Relaxed structures: amorphous SiO2/HfO2 with an oxide layer of 75% In and 25% Nb

Each slab has the added oxide between SiO2 below and HfO2 above. Learned potentials melted, quenched and relaxed it. DFT then relaxed only its middle, for up to 12 steps.

A slab (Hf24In6Nb2O110Si24), relaxed in r2SCAN:
166
Lattice="10.5 0 0 0 10.5 0 0 0 29" pbc="T T F"
O 3.506 0.895 5.097
O 6.03 0.002 5.225
O 0.724 1.404 5.248
O 8.492 1.073 5.325
O 3.828 8.836 5.537
Si 4.524 10.298 5.761
Si 2.151 1.126 5.98
Si 9.848 1.529 6.105
O 1.508 7.546 6.098
Si 7.138 0.727 6.17
O 4.62 3.964 6.21
O 7.426 4.479 6.154
O 1.972 4.996 6.307
O 9.909 5.659 6.388
O 9.697 3.078 6.511
Si 2.565 8.672 6.581
O 6.497 2.115 6.741
O 1.912 10.171 6.702
Si 6.124 3.7 6.813
Si 0.924 6.165 6.772
O 2.488 2.455 6.876
Si 3.104 3.962 6.877
Si 8.919 4.444 6.86
O 4.598 0.019 7.399
O 9.974 0.565 7.418
O 7.571 10.186 7.354
O 3.237 8.404 8.055
Si 8.942 10.105 8.236
O 3.309 4.565 8.342
O 0.801 6.593 8.341
O 6.092 4.233 8.356
O 8.658 4.427 8.478
O 9.435 8.549 8.471
Si 4.135 9.627 8.684
Si 0.051 7.677 9.304
Si 7.3 4.454 9.361
O 5.421 8.968 9.438
O 8.772 0.348 9.696
O 3.344 0.019 9.77
O 0.808 0.685 9.797
O 2.575 2.549 9.826
Si 3.064 4.069 9.893
O 7.172 5.937 9.927
O 1.205 8.331 10.2
Si 2.268 1.062 10.344
O 9.577 6.89 10.315
Si 9.924 1.152 10.523
O 9.84 2.762 10.573
O 7.081 3.486 10.63
O 4.452 4.103 10.711
O 1.913 4.966 10.738
Si 5.56 8.335 10.949
Si 8.13 6.662 10.98
In 2.47 7.084 11.189
O 4.471 7.188 11.166
O 5.414 1.672 11.282
O 7.106 7.881 11.344
Si 5.666 3.288 11.432
In 10.495 4.276 11.743
O 5.24 9.586 11.949
O 2.186 1.134 11.994
O 10.12 0.6 12.077
O 8.756 5.644 12.17
Si 5.875 0.515 12.3
O 7.493 0.358 12.464
Si 0.854 1.187 12.956
O 5.785 3.748 12.953
O 1.846 7.082 13.12
O 9.006 8.652 13.068
O 0.457 2.769 13.308
Si 8.225 9.937 13.588
O 5.347 0.993 13.763
In 9.175 6.809 13.925
O 0.298 5.362 14.179
O 1.185 0.344 14.326
O 2.897 4.819 14.282
Si 1.879 6.06 14.352
In 4.625 3.807 14.589
O 9.124 0.325 14.682
O 6.991 9.554 14.664
O 7.66 5.879 14.861
In 0.098 3.582 15.27
Nb 5.78 0.249 15.479
O 9.722 8.076 15.577
In 2.719 0.734 15.762
O 4.553 2.045 15.817
O 1.841 6.8 15.782
O 4.346 9.738 15.789
Nb 10.275 9.754 15.828
O 1.648 2.578 16.085
O 5.915 4.288 16.139
Si 7.407 4.937 16.1
O 8.602 3.709 16.15
O 1.523 9.548 16.542
O 6.503 0.903 17.192
O 7.511 5.922 17.473
O 3.736 6.512 17.636
Hf 1.966 7.618 17.578
O 9.564 9.631 17.597
O 3.226 1.229 17.792
O 10.46 1.481 17.78
O 0.085 4.093 17.845
O 6.862 8.791 17.818
Hf 5.116 2.54 17.858
O 3.461 3.788 17.897
O 10.482 7.003 17.949
Hf 8.905 2.786 18.118
O 3.464 8.967 18.11
Hf 1.699 2.671 18.196
O 6.972 3.353 18.23
Hf 8.658 7.759 18.181
Hf 5.115 7.88 18.243
Hf 6.866 10.46 19.233
Hf 10.385 0.049 19.349
Hf 3.559 5.226 19.303
O 5.186 1.141 19.393
O 8.489 1.172 19.352
Hf 6.993 5.048 19.399
Hf 0.071 5.462 19.387
O 1.889 6.439 19.353
Hf 3.276 10.495 19.403
O 5.427 6.391 19.505
O 1.605 1.242 19.692
O 8.647 6.422 19.667
O 1.479 9.222 19.673
O 5.173 3.9 19.81
O 8.867 3.926 19.794
O 1.71 3.98 19.833
O 8.669 9.114 19.808
O 5.232 9.139 19.851
O 3.43 5.074 21.471
O 6.934 5.072 21.467
O 10.445 5.073 21.471
O 3.438 10.322 21.479
O 6.942 10.323 21.48
O 10.443 10.324 21.474
O 3.441 2.546 21.671
O 6.946 2.547 21.668
O 10.444 2.546 21.673
O 3.437 7.797 21.672
O 6.939 7.797 21.663
O 10.438 7.798 21.666
Hf 1.692 3.664 21.959
Hf 5.191 3.663 21.953
Hf 8.695 3.661 21.955
Hf 1.687 8.915 21.959
Hf 5.189 8.914 21.962
Hf 8.69 8.915 21.959
Hf 3.443 1.077 23.062
Hf 6.944 1.08 23.062
Hf 10.444 1.075 23.062
Hf 3.435 6.325 23.056
Hf 6.937 6.327 23.051
Hf 10.438 6.328 23.056
O 1.688 5.035 23.433
O 5.185 5.034 23.422
O 8.688 5.036 23.422
O 1.69 10.283 23.434
O 5.192 10.284 23.435
O 8.697 10.284 23.432
O 1.694 2.226 23.489
O 5.195 2.226 23.482
O 8.693 2.227 23.489
O 1.684 7.477 23.486
O 5.189 7.474 23.484
O 8.685 7.476 23.483

A slab (Hf24In6Nb2O110Si24), relaxed in r2SCAN:
166
Lattice="10.5 0 0 0 10.5 0 0 0 29" pbc="T T F"
O 3.889 1.062 5.244
O 4.682 3.587 5.16
O 5.248 6.187 5.237
O 7.399 4.626 5.272
O 4.439 8.883 5.334
O 2.062 2.992 5.597
O 0.279 1.008 5.676
Si 5.783 4.693 5.655
O 9.86 3.636 5.848
Si 3.622 2.554 5.883
O 8.658 9.953 5.933
O 9.553 6.292 6.006
Si 5.192 7.603 6.032
Si 4.602 10.347 6.041
O 6.201 0.14 6.209
Si 0.587 2.57 6.168
Si 8.778 4.847 6.172
O 6.732 8.081 6.309
O 0.325 8.695 6.443
Si 10.162 10.208 6.474
Si 7.301 9.563 6.711
Si 10.303 7.266 7.097
O 5.727 4.439 7.248
O 4.367 7.405 7.402
O 3.867 2.398 7.503
O 4.069 10.345 7.586
O 8.222 4.952 7.719
O 1.017 6.368 7.713
O 0.714 2.523 7.784
O 10.142 0.188 8.028
O 9.318 7.638 8.341
O 7.586 9.566 8.314
Si 6.739 4.906 8.405
O 3.591 5.321 8.403
Si 4.22 1.172 8.528
Si 10.347 1.604 8.795
Si 2.191 5.967 8.86
Si 4.479 6.776 8.876
O 5.848 1.063 8.975
O 6.016 6.264 9.102
O 8.928 2.228 9.227
Si 6.428 10.119 9.465
O 6.903 3.869 9.633
O 3.086 7.197 9.674
O 4.962 9.322 9.846
O 3.457 1.091 9.906
O 1.438 4.961 9.89
Si 9.455 7.89 9.932
O 0.662 1.21 10.148
Si 8.293 3.313 10.272
O 9.319 4.58 10.274
O 10.074 9.316 10.4
O 2.241 9.504 10.482
O 8.019 7.654 10.619
O 10.48 6.89 10.713
Si 3.728 10.139 10.669
Si 0.15 5.274 10.793
Si 0.848 10.256 10.835
O 7.125 10.005 10.943
Si 7.297 8.578 11.748
O 8.108 2.746 11.75
O 4.12 10.463 12.166
O 0.415 4.839 12.318
O 5.94 7.891 12.29
O 0.792 10.352 12.456
O 6.808 5.553 13.127
O 8.264 8.699 13.054
In 10.304 8.821 13.193
In 7.489 3.678 13.425
Si 5.771 6.731 13.453
O 4.208 6.393 13.63
In 4.436 1.15 13.731
Si 0.078 5.16 13.851
O 10.093 6.747 13.942
O 5.793 2.664 14.007
O 9.448 4.167 14.477
O 1.481 4.834 14.643
O 6.359 7.351 14.904
O 4.701 10.126 15.001
In 8.447 7.569 15.124
O 3.428 2.321 15.183
In 2.885 6.432 15.157
O 9.861 9.345 15.156
O 8.568 1.252 15.63
O 7.383 3.762 15.835
In 5.298 3.42 15.917
Hf 2.111 3.438 16.081
Si 8.887 10.227 16.117
O 0.407 2.393 16.163
Hf 5.484 8.888 16.152
O 7.534 9.348 16.174
Nb 9.02 2.999 16.344
O 1.06 6.855 16.266
O 3.758 4.851 16.402
O 3.893 7.642 16.473
O 9.015 7.045 17.088
O 9.613 10.204 17.604
O 5.298 2.389 17.711
O 1.497 4.639 17.7
O 9.21 4.678 17.782
O 5.324 10.066 17.835
O 2.351 2.291 17.86
Nb 0.449 6.342 17.885
O 5.993 7.527 17.881
O 9.176 2.151 18.019
O 5.909 5.019 18.015
Hf 4.239 6.394 18.125
O 2.227 10.232 18.067
Hf 0.599 1.137 18.225
Hf 7.574 6.229 18.288
Hf 3.944 1.02 18.394
O 2.25 6.949 18.521
O 0.184 7.893 19.142
Hf 5.659 3.541 19.462
Hf 2.151 3.791 19.505
O 7.726 7.84 19.529
Hf 2.249 8.77 19.483
Hf 5.876 9.008 19.484
Hf 9.158 9.257 19.493
Hf 9.14 3.587 19.574
O 4.153 7.858 19.603
O 0.519 2.522 19.681
O 3.912 2.474 19.848
O 7.379 2.697 19.76
O 3.893 5.048 19.758
O 0.471 5.127 19.929
O 7.466 10.319 19.939
O 0.419 10.383 19.912
O 7.702 5.202 19.971
O 4.021 10.305 20.003
O 2.229 3.967 21.597
O 5.728 3.967 21.597
O 9.223 3.969 21.6
O 2.239 9.217 21.593
O 5.74 9.217 21.598
O 9.234 9.219 21.594
O 2.232 1.246 21.787
O 5.733 1.245 21.794
O 9.232 1.249 21.791
O 2.233 6.496 21.791
O 5.735 6.496 21.793
O 9.234 6.497 21.792
Hf 0.482 0.134 22.073
Hf 3.982 0.132 22.077
Hf 7.483 0.132 22.08
Hf 0.482 5.383 22.08
Hf 3.983 5.383 22.078
Hf 7.482 5.382 22.081
Hf 2.229 2.718 23.18
Hf 5.729 2.72 23.183
Hf 9.229 2.719 23.184
Hf 2.236 7.97 23.179
Hf 5.737 7.97 23.184
Hf 9.236 7.97 23.181
O 0.485 9.266 23.546
O 0.481 1.571 23.604
O 3.977 1.575 23.603
O 7.481 1.572 23.608
O 0.475 4.014 23.554
O 3.978 4.017 23.555
O 7.473 4.014 23.558
O 0.486 6.824 23.607
O 3.984 6.826 23.603
O 7.487 6.822 23.608
O 3.987 9.268 23.555
O 7.488 9.266 23.556

A slab (Hf24In6Nb2O110Si24), relaxed in r2SCAN:
166
Lattice="10.5 0 0 0 10.5 0 0 0 29" pbc="T T F"
O 6.951 3.549 5.117
O 6.337 0.711 5.187
O 8.089 6.135 5.443
O 4.456 2.57 5.488
O 9.718 8.455 5.5
Si 6.037 2.273 5.628
O 7.079 8.586 5.669
O 1.895 8.942 5.651
O 0.237 0.528 5.794
Si 8.378 7.651 6.035
O 2.039 2.406 6.124
Si 7.242 4.876 6.089
Si 0.393 9.435 6.093
Si 6.135 9.835 6.108
O 3.613 6.975 6.178
O 4.548 9.423 6.158
O 5.799 5.492 6.483
Si 3.227 8.515 6.506
O 9.952 2.892 6.615
Si 0.662 1.818 6.7
Si 3.451 2.865 6.743
O 3.433 4.455 7.025
Si 4.321 5.8 7.049
O 6.229 2.314 7.226
O 8.01 4.345 7.434
O 8.595 7.397 7.622
O 6.647 10.227 7.606
O 0.296 9.447 7.706
Si 8.977 3.139 7.898
O 2.76 8.645 8.08
Si 6.831 1.205 8.227
O 3.767 2.085 8.161
O 0.946 1.65 8.311
O 8.358 1.677 8.329
O 4.397 6.359 8.545
Si 1.286 8.733 8.768
O 0.512 7.299 8.944
Si 9.365 7.293 9.043
O 9.772 3.435 9.276
O 5.899 1.499 9.566
Si 4.411 2.227 9.608
Si 0.615 2.567 9.594
O 1.697 3.721 9.818
O 8.819 5.977 9.83
O 4.511 3.851 9.963
Si 4.222 5.528 9.984
O 1.631 9.7 10.039
O 9.082 8.518 10.074
O 2.69 5.928 10.365
O 3.414 1.36 10.556
O 0.709 1.537 10.823
Si 2.007 0.53 10.948
Si 1.742 4.8 11.035
O 5.054 5.929 11.32
O 0.28 5.331 11.431
Si 9.209 5.575 11.354
Si 9.202 8.546 11.696
O 8.375 4.346 11.971
O 7.926 9.446 12.122
O 2.379 4.179 12.346
O 8.941 6.946 12.281
O 0.053 9.012 12.34
O 2.238 0.199 12.478
O 6.173 3.055 12.792
In 4.282 4.039 12.87
In 4.545 7.217 12.927
O 2.69 7.814 13.12
Si 7.645 3.683 13.277
O 6.521 7.521 13.337
Si 7.049 9.069 13.421
O 5.678 9.886 13.411
In 5.454 1.311 13.736
Hf 1.565 9.244 13.652
O 3.724 2.333 14.023
O 8.409 2.423 13.953
O 4.491 5.566 14.194
O 7.394 4.842 14.367
In 8.093 6.691 14.53
O 8.084 8.953 14.671
O 3.038 10.17 15.025
O 0.633 1.351 15.232
O 0.356 8.7 15.174
Hf 2.544 1.774 15.564
O 5.918 1.099 15.742
Hf 9.382 2.179 15.694
O 10.121 4.1 15.774
O 4.762 7.847 15.752
O 5.067 3.675 16.208
Hf 4.65 5.691 16.167
Hf 9.41 8.974 16.386
Nb 4.14 9.472 16.442
O 2.101 3.486 16.516
O 8.289 7.206 16.55
Si 6.023 2.464 16.599
O 8.791 0.372 16.664
O 7.597 2.955 16.742
O 2.953 6.033 16.937
Si 0.665 4.005 17
O 3.497 1.032 17.167
O 2.953 8.788 17.612
O 10.436 2.739 17.817
O 5.842 5.834 17.887
O 0.346 8.336 17.9
O 5.568 9.423 17.852
O 0.661 5.319 18.058
O 5.905 2.039 18.216
In 7.214 0.163 18.32
Hf 2.004 7.099 18.27
O 8.52 5.145 18.401
Hf 7.53 6.943 18.5
O 8.392 8.912 18.558
Hf 7.58 3.366 18.838
In 3.923 1.877 19.145
O 8.429 1.56 19.246
O 3.707 3.89 19.286
O 3.601 7.137 19.558
Hf 10.305 1.99 19.734
Hf 4.788 5.425 19.715
Hf 10.082 8.715 19.716
Nb 10.031 5.226 19.763
Hf 4.692 9.09 19.767
O 3.464 0.061 19.907
O 0.423 0.091 20
O 8.986 6.913 19.984
O 6.29 4.004 20.139
O 0.932 7.069 20.114
O 6.222 7.19 20.091
O 0.921 3.726 20.188
O 6.256 10.349 20.189
O 9.014 3.69 20.271
O 4.999 1.898 21.818
O 10.251 1.898 21.811
O 5 5.398 21.819
O 10.251 5.399 21.813
O 5.001 8.897 21.818
O 10.251 8.897 21.814
O 2.278 1.893 22.014
O 7.526 1.893 22.014
O 2.278 5.393 22.012
O 7.527 5.394 22.013
O 2.279 8.893 22.01
O 7.529 8.892 22.014
Hf 1.166 0.143 22.297
Hf 6.415 0.142 22.303
Hf 1.166 3.643 22.297
Hf 6.414 3.643 22.302
Hf 1.165 7.143 22.296
Hf 6.415 7.143 22.302
Hf 3.751 1.892 23.403
Hf 9.003 1.893 23.397
Hf 3.75 5.393 23.402
Hf 9.002 5.393 23.398
Hf 3.75 8.892 23.401
Hf 9.003 8.891 23.4
O 2.606 0.143 23.825
O 5.046 0.145 23.775
O 7.858 0.143 23.826
O 10.298 0.147 23.77
O 2.605 3.644 23.824
O 5.047 3.645 23.776
O 7.858 3.643 23.824
O 10.298 3.644 23.769
O 2.605 7.143 23.823
O 5.046 7.146 23.776
O 7.857 7.142 23.827
O 10.299 7.146 23.771

A slab (Hf24In6Nb2O110Si24), relaxed in r2SCAN:
166
Lattice="10.5 0 0 0 10.5 0 0 0 29" pbc="T T F"
O 7.549 8.555 5.155
O 9.002 6.321 5.337
O 10.416 8.448 5.292
O 5.518 10.246 5.5
O 6.22 2.295 5.687
Si 8.935 7.883 5.697
O 3.552 1.296 5.797
O 8.865 1.651 5.88
O 2.024 6.709 5.949
O 2.268 9.375 5.909
O 0.997 1.225 6.025
O 8.237 4.099 6.147
O 0.493 4.634 6.095
Si 5.123 1.172 6.177
Si 1.264 8.144 6.196
Si 6.49 9.203 6.234
Si 2.34 0.419 6.431
Si 7.66 2.62 6.399
Si 9.44 5.14 6.365
Si 1.809 5.321 6.816
Si 10.136 1.412 6.85
O 3.163 4.462 7.118
O 5.609 8.139 7.09
O 8.773 8.165 7.305
O 7.305 10.165 7.283
O 9.89 0.076 7.729
O 0.75 8.021 7.745
O 5.156 1.197 7.815
O 9.471 5.821 7.843
O 10.246 2.674 7.879
O 2.434 0.303 8.041
O 7.465 2.416 8.003
Si 8.641 9.618 8.007
O 1.423 5.681 8.369
O 5.323 3.706 8.515
Si 4.047 4.688 8.51
O 4.529 6.225 8.521
Si 0.167 6.698 8.541
Si 5.025 7.752 8.566
Si 6.013 2.256 8.712
O 3.753 8.69 8.982
Si 2.848 9.961 9.374
Si 10.08 2.699 9.53
O 8.373 9.589 9.588
O 6.18 7.755 9.722
O 3.305 4.284 9.868
O 10.353 7.279 10.014
O 1.077 2.921 10.065
O 9.043 3.834 10.065
O 1.558 9.371 10.149
O 9.616 1.299 10.198
O 6.237 1.726 10.159
O 3.647 0.408 10.437
Si 8.923 10.485 10.821
Si 2.252 3.641 10.883
O 7.061 5.471 10.879
Si 0.54 8.444 10.984
Si 6.295 6.901 11.116
Si 8.207 4.404 11.355
O 9.931 9.48 11.596
Si 6.698 1.712 11.689
O 4.784 6.774 11.684
O 7.762 0.492 11.846
O 2.997 2.542 11.832
O 1.653 4.801 11.799
Si 3.739 1.111 11.894
O 7.387 3.136 12.061
O 1.173 7.602 12.195
O 7.255 7.698 12.21
O 5.283 1.36 12.417
O 9.247 5.095 12.378
O 2.993 0.111 12.966
Hf 0.549 5.843 12.974
In 3.894 7.119 13.438
Nb 7.696 7.727 14.066
O 9.567 7.133 14.242
O 2.222 6.277 14.291
O 5.86 6.825 14.31
O 0.7 4.135 14.4
O 7.722 9.473 14.468
Si 3.271 10.35 14.549
O 3.707 8.773 14.801
O 9.146 2.049 14.903
O 4.291 1 14.975
O 4.399 4.445 15.321
Nb 9.972 3.497 15.664
In 2.381 4.755 15.731
O 2.052 10.293 15.664
In 8.236 0.461 15.814
O 8.759 4.821 15.769
O 7.639 7.086 15.986
Hf 4.785 2.532 16.083
Hf 5.832 5.847 16.083
Hf 9.702 6.609 16.266
O 2.67 2.738 16.511
O 6.46 3.876 16.5
O 6.419 0.991 16.61
Hf 2.759 8.531 16.829
O 0.623 5.14 16.874
O 4.108 6.784 16.892
O 1.005 7.544 16.921
O 9.755 10.412 17.099
In 1.343 1.158 17.173
O 10.316 2.658 17.41
O 4.217 9.715 17.769
O 4.751 2.731 18.078
O 6.235 5.952 18.101
O 9.367 6.671 18.201
O 1.566 9.855 18.251
In 6.447 0.101 18.492
Hf 6.552 3.757 18.497
O 7.671 2.091 18.806
Hf 0.934 6.346 18.796
O 2.715 5.063 18.875
O 7.948 9.146 18.86
Hf 4.354 6.473 19.035
O 2.766 7.745 18.966
Hf 9.905 9.761 18.999
O 2.482 1.497 19.202
Hf 9.443 2.999 19.297
Hf 3.393 3.226 19.402
O 8.099 4.585 19.403
In 7.704 6.899 19.407
Hf 3.289 10.13 19.428
O 10.276 1.107 19.749
O 0.241 4.58 19.75
O 5.066 0.827 19.817
O 5.101 4.531 19.819
O 5.565 7.894 19.8
O 0.197 8.056 19.793
O 3.989 2.846 21.403
O 9.242 2.85 21.393
O 3.991 6.343 21.402
O 9.242 6.342 21.392
O 3.994 9.843 21.401
O 9.245 9.842 21.392
O 1.269 2.838 21.595
O 6.516 2.842 21.598
O 1.269 6.338 21.597
O 6.518 6.341 21.598
O 1.272 9.839 21.592
O 6.519 9.841 21.593
Hf 0.159 1.087 21.877
Hf 5.406 1.09 21.886
Hf 0.156 4.588 21.88
Hf 5.404 4.592 21.888
Hf 0.159 8.087 21.877
Hf 5.407 8.091 21.886
Hf 2.74 2.837 22.987
Hf 7.994 2.841 22.98
Hf 2.741 6.337 22.987
Hf 7.995 6.339 22.981
Hf 2.742 9.837 22.984
Hf 7.995 9.839 22.978
O 9.289 1.093 23.347
O 9.289 8.09 23.349
O 1.595 1.086 23.408
O 4.037 1.091 23.358
O 6.85 1.09 23.408
O 1.594 4.586 23.41
O 4.035 4.592 23.361
O 6.847 4.591 23.411
O 9.288 4.593 23.354
O 1.595 8.089 23.408
O 4.037 8.09 23.358
O 6.849 8.092 23.409

A slab (Hf24In6Nb2O110Si24), relaxed in r2SCAN:
166
Lattice="10.5 0 0 0 10.5 0 0 0 29" pbc="T T F"
O 5.884 4.93 5.106
O 6.747 2.186 5.192
O 7.482 9.965 5.258
O 4.007 6.961 5.39
O 6.456 7.503 5.404
O 4.28 2.982 5.555
O 2.08 8.963 5.598
O 2.395 1.121 5.674
O 1.597 6.34 5.727
Si 5.82 3.424 5.762
O 1.711 3.65 5.758
Si 5.43 6.338 5.833
Si 7.099 0.85 6.058
Si 2.645 7.499 6.08
O 8.898 7.745 6.117
Si 7.484 8.54 6.07
Si 2.865 2.581 6.195
O 9.919 5.189 6.177
Si 1.023 4.974 6.369
Si 1.762 10.338 6.429
O 0.201 0.15 6.758
O 5.765 0.5 6.958
Si 9.241 6.435 7.007
O 8.332 1.097 7.078
O 6.34 3.605 7.302
O 5.428 6.012 7.448
O 7.07 8.876 7.618
O 7.943 5.783 7.698
O 2.886 7.628 7.684
O 3.097 2.569 7.794
Si 9.657 0.679 7.888
O 2.472 10.2 7.872
O 1.308 4.886 7.971
Si 6.574 5.019 8.085
O 10.321 6.966 8.128
Si 6.027 9.979 8.209
Si 3.154 8.936 8.606
O 10.076 2.051 8.683
Si 2.39 3.768 8.743
O 4.735 9.194 8.736
O 9.256 10.002 8.877
O 3.51 4.673 9.449
O 6.547 0.315 9.475
O 6.688 4.807 9.702
Si 10.181 6.912 9.824
O 1.726 2.791 9.89
Si 0.306 2.082 10.115
O 2.808 8.83 10.182
O 0.914 6.137 10.444
O 8.793 6.201 10.389
Si 9.525 9.851 10.457
O 10.176 8.387 10.557
O 0.131 0.569 10.742
In 2.868 6.028 10.777
O 10.023 3.115 11.046
Si 7.49 5.447 10.992
Si 6.619 0.146 11.085
O 8.122 9.954 11.299
Si 3.833 8.946 11.491
O 5.242 9.762 11.498
O 6.597 1.56 11.804
O 4.038 7.39 11.845
O 6.464 6.185 11.946
O 8.119 4.3 12.153
Si 9.683 3.815 12.413
O 2.736 9.572 12.598
O 2.935 5.194 12.728
O 2.751 1.839 12.873
O 0.222 4.927 12.942
O 0.456 0.401 13.337
Si 2.088 0.454 13.29
In 6.75 2.792 13.352
In 5.043 5.916 13.402
O 9.626 2.715 13.602
Si 1.666 5.092 13.696
O 4.969 3.773 13.774
Si 9.826 1.2 14.202
O 8.35 0.607 14.374
O 1.558 6.559 14.48
Hf 3.769 2.327 14.606
O 5.527 1.313 14.745
O 4.444 7.518 14.688
O 2.708 0.252 14.798
O 1.866 3.848 14.754
In 2.737 8.643 14.795
O 6.247 5.779 15.293
O 7.55 3.156 15.352
O 0.621 8.812 15.376
O 9.251 6.102 15.602
O 10.479 1.38 15.71
Hf 7.1 1.274 15.962
Nb 0.313 6.903 15.998
In 0.454 3.395 16.265
Hf 7.689 4.885 16.517
Hf 5.209 6.984 16.543
O 3.444 2.275 16.56
O 3.444 8.544 16.857
Hf 10.352 9.983 16.945
O 8.442 0.043 17.027
O 1.214 5.575 16.954
O 4.066 5.594 17.157
O 9.385 3.998 17.494
O 7.088 6.762 17.474
O 0.223 7.969 17.62
O 6.342 1.054 17.779
O 1.311 0.441 17.913
O 6.587 4.003 17.861
O 1.504 3.308 18.058
Hf 2.96 1.803 18.38
Hf 2.637 5.06 18.363
O 5.139 7.869 18.705
Nb 3.496 8.701 18.695
O 3.746 0.018 18.997
O 2.481 7.022 18.962
O 9.615 9.678 18.992
Hf 7.737 0.434 19.09
O 3.913 3.526 19.152
O 9.085 6.719 19.449
Hf 7.194 7.226 19.419
O 9.44 1.7 19.497
In 10.351 3.584 19.526
Hf 5.885 3.654 19.618
Hf 0.43 7.292 19.626
Hf 0.475 0.347 19.816
O 1.083 5.32 19.952
O 7.164 9.174 20.026
O 1.585 9.04 20.121
O 1.661 1.962 20.169
O 6.859 2.023 20.175
O 6.643 5.45 20.189
O 0.263 0.268 21.822
O 5.514 0.266 21.824
O 0.259 3.756 21.832
O 5.51 3.755 21.826
O 0.261 7.254 21.822
O 5.512 7.256 21.82
O 2.788 0.259 22.013
O 8.038 0.262 22.02
O 2.784 3.755 22.026
O 8.035 3.759 22.029
O 2.784 7.252 22.011
O 8.035 7.26 22.017
Hf 1.668 2.006 22.312
Hf 6.92 2.01 22.314
Hf 1.667 5.503 22.311
Hf 6.92 5.508 22.309
Hf 1.672 9.006 22.299
Hf 6.922 9.01 22.308
Hf 4.254 0.255 23.404
Hf 9.507 0.26 23.407
Hf 4.255 3.753 23.409
Hf 9.503 3.758 23.416
Hf 4.252 7.253 23.399
Hf 9.504 7.259 23.404
O 0.295 2.005 23.786
O 3.104 2.001 23.838
O 5.543 2.007 23.783
O 8.356 2.008 23.843
O 0.294 5.51 23.783
O 3.105 5.508 23.835
O 5.543 5.507 23.776
O 8.354 5.514 23.837
O 0.295 9.01 23.767
O 3.105 9.004 23.825
O 5.543 9.007 23.771
O 8.356 9.009 23.835
